Relaxed structures from a DFT study of the 180° domain wall on (010) in polar orthorhombic (Pca21) HfO2

They can include metastable forms and reference structures, such as a clean host or a free molecule. Learned potentials proposed many of the starting structures, and made any amorphous part.

The unit cell (HfO2), relaxed in r2SCAN+rVV10:
{"group": "Pca2_1", "cell": {"a": 5.31, "b": 5.018, "c": 5.023}, "sites": [["Hf", "4a", 0.033, 0.7672, 0.9971], ["O", "4a", 0.1323, 0.5706, 0.6347], ["O", "4a", 0.2306, 0.039, 0.2482]]}

The unit cell (HfO2), relaxed in LDA:
{"group": "Pca2_1", "cell": {"a": 5.26, "b": 4.977, "c": 4.973}, "sites": [["Hf", "4a", 0.0333, 0.7679, 0.9986], ["O", "4a", 0.1317, 0.5723, 0.6342], ["O", "4a", 0.233, 0.0406, 0.2473]]}

The unit cell (HfO2), relaxed in HSE06:
{"group": "Pca2_1", "cell": {"a": 5.324, "b": 5.034, "c": 5.044}, "sites": [["Hf", "4a", 0.0332, 0.7662, 0.9943], ["O", "4a", 0.1353, 0.5666, 0.6388], ["O", "4a", 0.2269, 0.0352, 0.247]]}

The unit cell (HfO2), relaxed in r2SCAN:
{"group": "Pca2_1", "cell": {"a": 5.325, "b": 5.03, "c": 5.04}, "sites": [["Hf", "4a", 0.033, 0.7666, 0.9956], ["O", "4a", 0.1339, 0.5681, 0.6371], ["O", "4a", 0.2276, 0.0368, 0.2473]]}

The unit cell (HfO2), relaxed in PBEsol:
{"group": "Pca2_1", "cell": {"a": 5.307, "b": 5.018, "c": 5.02}, "sites": [["Hf", "4a", 0.0333, 0.7672, 0.9972], ["O", "4a", 0.1329, 0.5702, 0.6358], ["O", "4a", 0.2304, 0.0388, 0.2469]]}
